Relaxed structures from a DFT study of these cases:
- tetrakis(dimethylamido)hafnium adsorbed on a full inhibitor layer of benzotriazole (bound by benzotriazole → C6H4N3* + ½ H2; 4.7 per nm²) on bare Cu(111)
- the reaction Hf(NMe2)4 → Hf(NMe2)3* + NMe2* (Hf(NMe2)4 = tetrakis(dimethylamido)hafnium) at a full inhibitor layer of benzotriazole (bound by benzotriazole → C6H4N3* + ½ H2; 4.7 per nm²) on bare Cu(111)
- the reaction Hf(NMe2)4 → C8H23HfN4* + H* (by C-H scission; Hf(NMe2)4 = tetrakis(dimethylamido)hafnium) at a full inhibitor layer of benzotriazole (bound by benzotriazole → C6H4N3* + ½ H2; 4.7 per nm²) on bare Cu(111)
- the reaction [C6H4N3]* + Hf(NMe2)4 → NMe2* + [C6H4N3]Hf(NMe2)3* (Hf(NMe2)4 = tetrakis(dimethylamido)hafnium) at a full inhibitor layer of benzotriazole (bound by benzotriazole → C6H4N3* + ½ H2; 4.7 per nm²) on bare Cu(111)
- tetrakis(dimethylamido)hafnium adsorbed on a full inhibitor layer of benzotriazole (bound by benzotriazole → C6H4N3* + ½ H2; 4.7 per nm²), less one molecule per cell, on bare Cu(111)
- the reaction Hf(NMe2)4 → C8H23HfN4* + H* (by C-H scission; Hf(NMe2)4 = tetrakis(dimethylamido)hafnium) at a full inhibitor layer of benzotriazole (bound by benzotriazole → C6H4N3* + ½ H2; 4.7 per nm²), less one molecule per cell, on bare Cu(111)
- the reaction [C6H4N3]* + Hf(NMe2)4 → NMe2* + [C6H4N3]Hf(NMe2)3* (Hf(NMe2)4 = tetrakis(dimethylamido)hafnium) at a full inhibitor layer of benzotriazole (bound by benzotriazole → C6H4N3* + ½ H2; 4.7 per nm²), less one molecule per cell, on bare Cu(111)
- the reaction Hf(NMe2)4 → Hf(NMe2)3* + NMe2* (Hf(NMe2)4 = tetrakis(dimethylamido)hafnium) at a full inhibitor layer of benzotriazole (bound by benzotriazole → C6H4N3* + ½ H2; 4.7 per nm²), less one molecule per cell, on bare Cu(111)

They can include metastable forms and reference structures, such as a clean host or a free molecule. Learned potentials proposed many of the starting structures, and made any amorphous part.

A slab (C50Cu108H52HfN25), relaxed in r2SCAN+rVV10 with the first 54 atoms held:
236
Lattice="13.0813 0 0 -6.5407 11.3288 0 0 0 32.5" pbc="T T F"
Cu 2.907 0 6
Cu 7.267 0 6
Cu 11.628 0 6
Cu 0.727 1.259 6
Cu 5.087 1.259 6
Cu 9.448 1.259 6
Cu -1.454 2.518 6
Cu 2.907 2.518 6
Cu 7.267 2.518 6
Cu 0.727 3.776 6
Cu 5.087 3.776 6
Cu 9.448 3.776 6
Cu -1.454 5.035 6
Cu 2.907 5.035 6
Cu 7.267 5.035 6
Cu -3.634 6.294 6
Cu 0.727 6.294 6
Cu 5.087 6.294 6
Cu -1.454 7.553 6
Cu 2.907 7.553 6
Cu 7.267 7.553 6
Cu -3.634 8.811 6
Cu 0.727 8.811 6
Cu 5.087 8.811 6
Cu -5.814 10.07 6
Cu -1.453 10.07 6
Cu 2.907 10.07 6
Cu 1.454 0 8.056
Cu 5.814 0 8.056
Cu 10.174 0 8.056
Cu -0.727 1.259 8.056
Cu 3.634 1.259 8.056
Cu 7.994 1.259 8.056
Cu 1.454 2.518 8.056
Cu 5.814 2.518 8.056
Cu 10.174 2.518 8.056
Cu -0.727 3.776 8.056
Cu 3.634 3.776 8.056
Cu 7.994 3.776 8.056
Cu -2.907 5.035 8.056
Cu 1.454 5.035 8.056
Cu 5.814 5.035 8.056
Cu -0.727 6.294 8.056
Cu 3.634 6.294 8.056
Cu 7.994 6.294 8.056
Cu -2.907 7.553 8.056
Cu 1.454 7.553 8.056
Cu 5.814 7.553 8.056
Cu -5.087 8.811 8.056
Cu -0.727 8.811 8.056
Cu 3.634 8.811 8.056
Cu -2.907 10.07 8.056
Cu 1.454 10.07 8.056
Cu 5.814 10.07 8.056
Cu 4.336 0.006 10.145
Cu 6.52 1.225 10.11
Cu 10.919 1.246 10.113
Cu 2.175 1.263 10.105
Cu -0.013 2.484 10.122
Cu 4.366 2.503 10.143
Cu 8.708 2.513 10.084
Cu 2.174 3.769 10.073
Cu 6.531 3.765 10.068
Cu -0.033 5.035 10.149
Cu 4.364 5.008 10.097
Cu 8.732 5.021 10.094
Cu -2.199 6.258 10.087
Cu 2.153 6.295 10.105
Cu 6.546 6.307 10.105
Cu 0.002 7.523 10.109
Cu 4.325 7.538 10.079
Cu -2.207 8.793 10.081
Cu 2.166 8.793 10.147
Cu 6.54 8.776 10.092
Cu 0.004 10.049 10.089
Cu -4.356 10.061 10.104
Cu 4.33 10.066 10.121
Cu 2.175 11.304 10.068
Cu 6.531 11.307 10.098
Cu 10.908 3.743 10.174
Cu 8.711 7.539 10.16
Cu 9.45 1.258 12.034
Cu 7.296 0.027 12.115
Cu 0.711 1.181 12.133
Cu 7.236 2.508 12.077
Cu 2.927 2.629 12.116
Cu 9.352 3.679 12.139
Cu 0.716 3.757 12.08
Cu 2.926 5.054 12.063
Cu 7.266 5.053 12.057
Cu 5.093 6.297 12.083
Cu -1.478 7.528 12.052
Cu 0.629 8.696 12.139
Cu 5.079 8.776 12.081
Cu -1.46 10.039 12.072
Cu 7.241 9.998 12.062
Cu 5.081 1.147 12.223
Cu 5.119 3.855 12.17
Cu 0.695 6.203 12.233
Cu -3.625 6.296 12.152
Cu 2.975 7.564 12.175
Cu -3.572 8.837 12.175
Cu 2.883 10.079 12.193
Cu 5.063 11.218 12.157
Cu -3.674 11.32 12.186
Cu -1.423 2.53 12.261
Cu -1.474 5.052 12.25
Cu 7.207 7.504 12.293
N 1.548 10.548 13.814
N 1.943 0.889 13.861
N 2.416 2.173 13.931
N 5.607 3.171 13.932
N -2.66 5.366 13.941
N 11.677 0.428 14.013
N 9.527 4.322 13.955
N 2.601 7.047 14.02
N -4.098 8.643 14.026
N 0.811 9.394 13.956
N 5.461 1.821 14.051
N 11.898 1.77 14.097
N 1.456 6.319 14.067
N 7.823 7.942 14.14
H 9.243 1.629 14.878
N 1.704 0.37 15.045
H 6.014 5.808 14.998
N 9.037 4.069 15.125
H -1.95 10.229 15.087
C 1.686 11.05 15.076
C 2.483 2.477 15.241
C 5.83 3.643 15.181
C -2.577 5.778 15.244
N 0.501 9.136 15.183
N 5.11 11.153 15.164
N 5.58 1.404 15.281
N 1.056 6.069 15.283
C 2.946 7.3 15.305
H -1.097 7.375 15.336
H 4.753 8.52 15.253
C -3.748 9.015 15.274
C -1.045 2.032 15.423
H 3.207 4.515 15.365
N 7.413 7.839 15.375
C 8.799 0.898 15.544
H -0.531 4.143 15.625
C 5.994 4.946 15.656
C -2.684 9.786 15.749
C 2.051 1.325 15.942
C 2.882 3.639 15.908
C -1.775 6.729 15.877
C 4.004 8.026 15.86
C 1.04 10.141 15.936
C 5.812 2.52 16.034
C 9.625 4.955 15.979
C 11.861 0.796 16.091
C -0.76 3.209 16.125
C 1.955 6.681 16.103
C -4.744 8.497 16.131
C 8.742 1.111 16.903
C 6.143 5.086 17.016
C -2.637 9.994 17.106
C 4.036 8.097 17.235
C 2.056 1.297 17.343
H 9.171 2.02 17.309
C 2.875 3.593 17.282
C -1.864 6.79 17.251
C 1.005 10.356 17.316
C 5.972 2.68 17.416
C 9.513 5.059 17.368
H 6.278 6.08 17.425
C 11.882 0.719 17.487
C -0.74 3.112 17.5
C 2.003 6.769 17.498
C -4.679 8.715 17.512
H -1.839 10.605 17.511
H 4.839 8.648 17.711
C 8.144 0.181 17.778
H 3.2 4.463 17.837
H -1.248 7.51 17.778
H 1.726 0.419 17.877
C 6.133 3.968 17.882
H 8.825 4.428 17.913
C 2.481 2.434 17.989
C -2.751 5.977 17.989
C 3.055 7.476 18.043
C -3.613 9.456 17.978
H 0.531 9.643 17.979
H 5.178 11.103 17.992
H 5.959 1.829 18.085
H -0.52 3.999 18.081
H 1.247 6.293 18.111
C -0.977 1.892 18.174
H 7.651 8.31 18.179
H 8.14 0.383 18.843
H 6.25 4.138 18.947
H -3.523 9.649 19.042
H 2.498 2.455 19.073
H -2.788 6.085 19.067
H 3.137 7.564 19.121
H -0.946 1.88 19.258
H 4.66 0.572 19.399
H 3.343 10.011 19.456
H 8.145 2.689 19.608
H 9.852 3.127 19.759
H -0.94 10.561 20.073
C 5.051 0.141 20.333
C 8.882 3.144 20.279
H 1.241 8.819 20.307
H 10.489 0.044 20.412
H 4.882 2.801 20.357
H 8.601 4.203 20.408
C 3.454 10.401 20.478
H -2.365 11.177 20.937
N 5.901 1.073 21.039
H 4.118 9.713 21.026
N 2.175 10.538 21.137
C 5.219 2.328 21.291
C 1.485 9.272 21.28
N 8.934 2.442 21.544
H 5.883 3.039 21.797
H 2.085 8.541 21.844
H 0.543 9.402 21.829
Hf 7.746 0.827 21.882
H 4.33 2.194 21.929
H 10.898 3.051 22.031
C 9.882 3.047 22.453
H 9.622 4.094 22.676
H 9.909 2.503 23.399
N 7.582 0.557 23.896
H 2.847 10.826 24.049
H 5.737 1.539 24.099
C 6.476 1.014 24.709
C 2.027 11.174 24.683
H 5.962 0.177 25.205
H 1.594 10.295 25.183
H 8.999 0.485 25.469
H 6.81 1.703 25.5

A slab (C50Cu108H52HfN25), relaxed in r2SCAN+rVV10 with the first 54 atoms held:
236
Lattice="13.0813 0 0 -6.5407 11.3288 0 0 0 32.5" pbc="T T F"
Cu 2.907 0 6
Cu 7.267 0 6
Cu 11.628 0 6
Cu 0.727 1.259 6
Cu 5.087 1.259 6
Cu 9.448 1.259 6
Cu -1.454 2.518 6
Cu 2.907 2.518 6
Cu 7.267 2.518 6
Cu 0.727 3.776 6
Cu 5.087 3.776 6
Cu 9.448 3.776 6
Cu -1.454 5.035 6
Cu 2.907 5.035 6
Cu 7.267 5.035 6
Cu -3.634 6.294 6
Cu 0.727 6.294 6
Cu 5.087 6.294 6
Cu -1.454 7.553 6
Cu 2.907 7.553 6
Cu 7.267 7.553 6
Cu -3.634 8.811 6
Cu 0.727 8.811 6
Cu 5.087 8.811 6
Cu -5.814 10.07 6
Cu -1.453 10.07 6
Cu 2.907 10.07 6
Cu 1.454 0 8.056
Cu 5.814 0 8.056
Cu 10.174 0 8.056
Cu -0.727 1.259 8.056
Cu 3.634 1.259 8.056
Cu 7.994 1.259 8.056
Cu 1.454 2.518 8.056
Cu 5.814 2.518 8.056
Cu 10.174 2.518 8.056
Cu -0.727 3.776 8.056
Cu 3.634 3.776 8.056
Cu 7.994 3.776 8.056
Cu -2.907 5.035 8.056
Cu 1.454 5.035 8.056
Cu 5.814 5.035 8.056
Cu -0.727 6.294 8.056
Cu 3.634 6.294 8.056
Cu 7.994 6.294 8.056
Cu -2.907 7.553 8.056
Cu 1.454 7.553 8.056
Cu 5.814 7.553 8.056
Cu -5.087 8.811 8.056
Cu -0.727 8.811 8.056
Cu 3.634 8.811 8.056
Cu -2.907 10.07 8.056
Cu 1.454 10.07 8.056
Cu 5.814 10.07 8.056
Cu 4.336 0.005 10.139
Cu 6.521 1.225 10.108
Cu 10.918 1.246 10.109
Cu 2.175 1.262 10.101
Cu -0.013 2.484 10.118
Cu 4.367 2.503 10.137
Cu 8.707 2.511 10.081
Cu 2.173 3.769 10.07
Cu 6.531 3.764 10.065
Cu -0.034 5.033 10.145
Cu 4.364 5.007 10.095
Cu 8.731 5.021 10.09
Cu -2.2 6.257 10.085
Cu 2.153 6.295 10.102
Cu 6.546 6.307 10.1
Cu 0.001 7.522 10.102
Cu 4.325 7.538 10.077
Cu -2.207 8.792 10.08
Cu 2.168 8.793 10.143
Cu 6.541 8.776 10.089
Cu 0.004 10.05 10.085
Cu -4.356 10.059 10.103
Cu 4.33 10.066 10.117
Cu 2.174 11.303 10.067
Cu 6.531 11.306 10.094
Cu 10.908 3.743 10.169
Cu 8.712 7.54 10.159
Cu 9.45 1.256 12.032
Cu -1.479 7.527 12.048
Cu 7.298 0.028 12.115
Cu 0.71 1.181 12.127
Cu 7.237 2.51 12.077
Cu 2.93 2.63 12.108
Cu 9.355 3.679 12.129
Cu 0.717 3.756 12.076
Cu 2.927 5.054 12.06
Cu 7.266 5.053 12.052
Cu -3.625 6.295 12.148
Cu 5.092 6.296 12.078
Cu 0.629 8.695 12.125
Cu 5.08 8.776 12.076
Cu -1.46 10.04 12.067
Cu 7.241 9.997 12.059
Cu 5.079 1.146 12.211
Cu 5.121 3.855 12.168
Cu -1.475 5.054 12.249
Cu 0.696 6.203 12.224
Cu 2.975 7.564 12.176
Cu -3.571 8.837 12.181
Cu 2.883 10.078 12.191
Cu 5.062 11.218 12.15
Cu -3.675 11.319 12.18
Cu -1.423 2.532 12.255
Cu 7.208 7.504 12.281
N 1.55 10.537 13.819
N 1.949 0.887 13.853
N 2.415 2.174 13.921
N 5.613 3.163 13.926
N 9.528 4.309 13.944
N -2.666 5.358 13.947
N 0.794 9.392 13.937
N 11.676 0.429 14.004
N 5.459 1.812 14.037
N 2.593 7.049 14.021
N -4.107 8.637 14.031
N 11.898 1.772 14.089
N 1.446 6.321 14.059
N 7.812 7.934 14.127
H 9.262 1.589 14.936
N 1.711 0.37 15.037
H 6.022 5.793 15.014
N 9.034 4.038 15.109
H -1.976 10.22 15.13
C 1.67 11.025 15.089
C 2.479 2.482 15.23
C 5.826 3.627 15.18
N 0.454 9.128 15.153
N 5.113 11.154 15.156
N 5.564 1.388 15.264
C -2.594 5.758 15.255
N 1.033 6.076 15.271
C 2.925 7.304 15.309
H 4.733 8.522 15.273
C -3.773 9 15.286
C -1.045 2.034 15.414
H 3.194 4.523 15.35
H -1.128 7.365 15.376
N 7.387 7.824 15.357
C 8.793 0.858 15.583
H -0.532 4.145 15.616
C 5.992 4.926 15.664
C -2.717 9.771 15.78
C 2.052 1.329 15.933
C 2.87 3.647 15.895
C -1.806 6.708 15.904
C 3.977 8.031 15.873
C 0.992 10.118 15.926
C 5.795 2.499 16.026
C 9.609 4.919 15.975
C 11.863 0.798 16.082
C -0.76 3.211 16.116
C 1.925 6.688 16.098
C -4.78 8.477 16.127
C 8.71 1.056 16.944
C 6.129 5.055 17.027
C -2.688 9.969 17.14
C 3.995 8.104 17.249
C 2.056 1.303 17.334
C 2.86 3.604 17.269
C -1.911 6.757 17.279
C 0.928 10.319 17.306
H 9.146 1.953 17.368
C 5.942 2.649 17.41
C 9.484 5.008 17.364
H 6.265 6.046 17.444
C 11.886 0.719 17.478
C -0.739 3.113 17.491
C 1.958 6.78 17.494
C -4.733 8.686 17.511
H -1.898 10.58 17.56
H 4.793 8.656 17.733
C 8.073 0.13 17.795
H 3.177 4.477 17.825
H -1.309 7.478 17.819
H 1.731 0.423 17.869
C 6.106 3.933 17.886
H 8.798 4.362 17.895
H 0.423 9.609 17.949
C 2.472 2.444 17.978
C -2.795 5.928 18.001
C 3.005 7.488 18.049
C -3.674 9.425 17.996
H 5.186 11.103 17.982
H 5.914 1.794 18.073
H -0.519 3.999 18.074
H 1.195 6.306 18.099
C -0.974 1.893 18.165
H 7.589 8.274 18.165
H 8.044 0.324 18.862
H 6.213 4.094 18.953
H 2.486 2.469 19.062
H -2.844 6.026 19.08
H 3.075 7.58 19.127
H -3.597 9.611 19.062
H -0.941 1.882 19.249
H 4.664 0.567 19.442
H 3.333 10.108 19.458
H 8.208 2.621 19.642
H 9.867 3.186 19.892
H -0.896 10.597 20.138
H 4.8 2.799 20.338
C 8.859 3.168 20.334
H 1.234 8.924 20.297
H 10.492 0.13 20.423
C 5.069 0.165 20.384
H 8.498 4.209 20.366
C 3.458 10.486 20.483
H 4.128 9.793 21.016
H -2.336 11.184 20.994
N 5.891 1.14 21.066
N 2.188 10.616 21.161
C 5.163 2.374 21.286
C 1.488 9.352 21.279
N 8.85 2.556 21.647
H 5.805 3.126 21.758
H 2.087 8.605 21.822
H 0.55 9.475 21.838
Hf 7.738 0.879 21.926
H 4.284 2.228 21.935
H 10.717 3.328 22.268
C 9.665 3.289 22.589
H 9.323 4.33 22.697
H 9.627 2.816 23.573
N 7.584 0.601 23.936
H 6.096 2.08 24.096
H 2.455 10.394 24.128
C 6.636 1.362 24.722
C 1.762 10.969 24.745
H 5.885 0.715 25.202
H 1.079 10.262 25.241
H 8.886 0.134 25.537
H 7.137 1.931 25.52

A slab (C44Cu108H48HfN22), relaxed in r2SCAN+rVV10 with the first 54 atoms held:
223
Lattice="13.0813 0 0 -6.5407 11.3288 0 0 0 32.5" pbc="T T F"
Cu 2.907 0 6
Cu 7.267 0 6
Cu 11.628 0 6
Cu 0.727 1.259 6
Cu 5.087 1.259 6
Cu 9.448 1.259 6
Cu -1.454 2.518 6
Cu 2.907 2.518 6
Cu 7.267 2.518 6
Cu 0.727 3.776 6
Cu 5.087 3.776 6
Cu 9.448 3.776 6
Cu -1.454 5.035 6
Cu 2.907 5.035 6
Cu 7.267 5.035 6
Cu -3.634 6.294 6
Cu 0.727 6.294 6
Cu 5.087 6.294 6
Cu -1.454 7.553 6
Cu 2.907 7.553 6
Cu 7.267 7.553 6
Cu -3.634 8.811 6
Cu 0.727 8.811 6
Cu 5.087 8.811 6
Cu -5.814 10.07 6
Cu -1.453 10.07 6
Cu 2.907 10.07 6
Cu 1.454 0 8.056
Cu 5.814 0 8.056
Cu 10.174 0 8.056
Cu -0.727 1.259 8.056
Cu 3.634 1.259 8.056
Cu 7.994 1.259 8.056
Cu 1.454 2.518 8.056
Cu 5.814 2.518 8.056
Cu 10.174 2.518 8.056
Cu -0.727 3.776 8.056
Cu 3.634 3.776 8.056
Cu 7.994 3.776 8.056
Cu -2.907 5.035 8.056
Cu 1.454 5.035 8.056
Cu 5.814 5.035 8.056
Cu -0.727 6.294 8.056
Cu 3.634 6.294 8.056
Cu 7.994 6.294 8.056
Cu -2.907 7.553 8.056
Cu 1.454 7.553 8.056
Cu 5.814 7.553 8.056
Cu -5.087 8.811 8.056
Cu -0.727 8.811 8.056
Cu 3.634 8.811 8.056
Cu -2.907 10.07 8.056
Cu 1.454 10.07 8.056
Cu 5.814 10.07 8.056
Cu 4.367 0.001 10.108
Cu 2.175 1.246 10.068
Cu 6.527 1.22 10.132
Cu 10.913 1.254 10.119
Cu -0.029 2.501 10.084
Cu 4.378 2.506 10.134
Cu 8.701 2.528 10.091
Cu 2.187 3.776 10.103
Cu 6.512 3.769 10.085
Cu -0.037 5.012 10.103
Cu 8.71 5.014 10.087
Cu -2.193 6.257 10.082
Cu 2.192 6.274 10.103
Cu 0.004 7.542 10.087
Cu 4.351 7.538 10.069
Cu 8.708 7.543 10.125
Cu -2.202 8.793 10.082
Cu 2.175 8.798 10.134
Cu 6.552 8.78 10.106
Cu -4.357 10.044 10.087
Cu 0.018 10.047 10.107
Cu 4.331 10.079 10.117
Cu 2.171 11.319 10.071
Cu 6.525 11.305 10.086
Cu 10.895 3.75 10.185
Cu 4.352 5.019 10.176
Cu 6.51 6.309 10.151
Cu 9.441 1.288 12.042
Cu 0.765 1.242 12.064
Cu 2.887 2.464 12.093
Cu 7.234 2.498 12.088
Cu 0.708 3.737 12.079
Cu 7.232 5.036 12.076
Cu 0.719 6.239 12.072
Cu 9.436 6.272 12.069
Cu -1.474 7.524 12.061
Cu 2.927 7.589 12.113
Cu 5.102 8.828 12.051
Cu -1.439 10.031 12.069
Cu -5.806 10.057 12.087
Cu -3.654 11.317 12.093
Cu 7.297 0.002 12.163
Cu 5.057 1.138 12.231
Cu 9.343 3.725 12.178
Cu 5.092 3.809 12.212
Cu 2.809 4.918 12.222
Cu -1.41 5.073 12.239
Cu 5.073 6.339 12.215
Cu 0.657 8.662 12.176
Cu -3.57 8.846 12.169
Cu 2.914 10.109 12.17
Cu 5.074 11.272 12.168
Cu -1.427 2.527 12.252
Cu 7.237 7.515 12.269
N 3.844 6.795 13.82
N 1.682 10.467 13.827
N 11.997 0.455 14.019
N -0.851 1.8 14.043
N 5.397 3.136 14.03
N 9.735 4.25 14.007
N -2.238 5.04 14.029
N 3.005 5.721 14.023
N -4.047 8.559 14.019
N 1.04 9.259 13.998
N 5.232 1.786 14.074
N 7.933 7.772 14.123
H 5.265 9.128 14.77
H 9.294 1.611 14.858
N 6.169 11.122 14.896
C 0.088 1.992 15.016
H 0.618 4.11 15.035
C 3.92 7.436 15.027
H -1.934 10.176 15.126
C 1.817 10.989 15.082
N 9.175 4.103 15.174
N 2.552 5.659 15.233
N 0.779 8.989 15.235
N 5.314 1.294 15.278
C 5.608 3.531 15.309
C -2.083 5.427 15.32
H 5.998 5.674 15.262
C -3.655 8.848 15.281
C 0.793 3.122 15.443
H -0.34 6.737 15.4
N 7.596 7.528 15.36
C 4.627 8.561 15.435
C 8.881 0.871 15.533
C 0.372 0.715 15.556
C -2.612 9.634 15.775
C 5.879 4.783 15.865
C -1.135 6.243 15.945
C 3.109 6.704 15.915
C 9.94 4.824 16.041
C 1.241 10.05 15.963
C 5.538 2.36 16.098
C -4.573 8.187 16.131
C 1.766 2.917 16.401
C 1.335 0.529 16.554
H 2.361 3.765 16.713
C 4.511 8.917 16.763
C 8.804 1.103 16.889
C 2.027 1.647 16.96
H -5.007 10.874 16.957
C -2.509 9.72 17.146
H 5.05 9.79 17.116
C 6.041 4.827 17.231
H 9.165 2.047 17.279
C -1.282 6.413 17.305
C 3.003 7.067 17.261
C 1.189 10.29 17.338
C 9.806 5.013 17.421
C 5.698 2.424 17.488
C -4.451 8.287 17.521
H -1.721 10.33 17.573
H 2.804 1.556 17.711
H 6.253 5.782 17.7
C 3.72 8.175 17.666
C 8.247 0.16 17.781
H -0.577 7.048 17.83
H 2.393 6.494 17.946
H 11.339 2.816 18.049
C 5.944 3.667 18.034
H 8.98 4.567 17.962
C -2.33 5.805 18.034
C -3.408 9.05 18.006
H 0.758 9.561 18.013
H 5.64 1.53 18.096
H 7.937 7.781 18.182
H 11.22 1.068 18.37
H -0.292 1.878 18.4
H 0.967 4.902 18.412
C 11.729 1.997 18.671
H 3.669 8.494 18.7
H 8.219 0.398 18.837
H 3.186 3.84 18.826
H 6.069 3.762 19.107
H -2.399 5.989 19.1
H -3.277 9.145 19.077
H -5.57 10.23 19.198
C 0.828 4.862 19.503
H -0.25 4.818 19.681
C 2.92 3.774 19.891
H 1.197 5.813 19.925
H 5.965 10.786 19.855
H 9.739 3.281 19.955
N 11.586 2.269 20.092
N 1.492 3.721 20.094
C -6.081 10.552 20.115
H 9.614 1.556 20.326
H 3.408 2.88 20.291
H -3.413 11.221 20.309
H 3.372 4.65 20.386
C 10.221 2.457 20.504
N 1.097 0.369 20.724
H 6.986 9.689 20.8
Hf 0.344 2.251 20.926
C 2.449 0.094 21.154
H 10.177 2.687 21.57
H 2.862 0.947 21.706
H -4.047 10.554 21.829
H 0.64 4.695 22.799
N 0.165 2.656 22.914
H -0.305 0.667 23.403
C 0.379 3.941 23.544
C -0.161 1.635 23.89
H -0.52 4.287 24.078
H 1.195 3.901 24.283
H -1.084 1.876 24.438
H 0.638 1.518 24.639
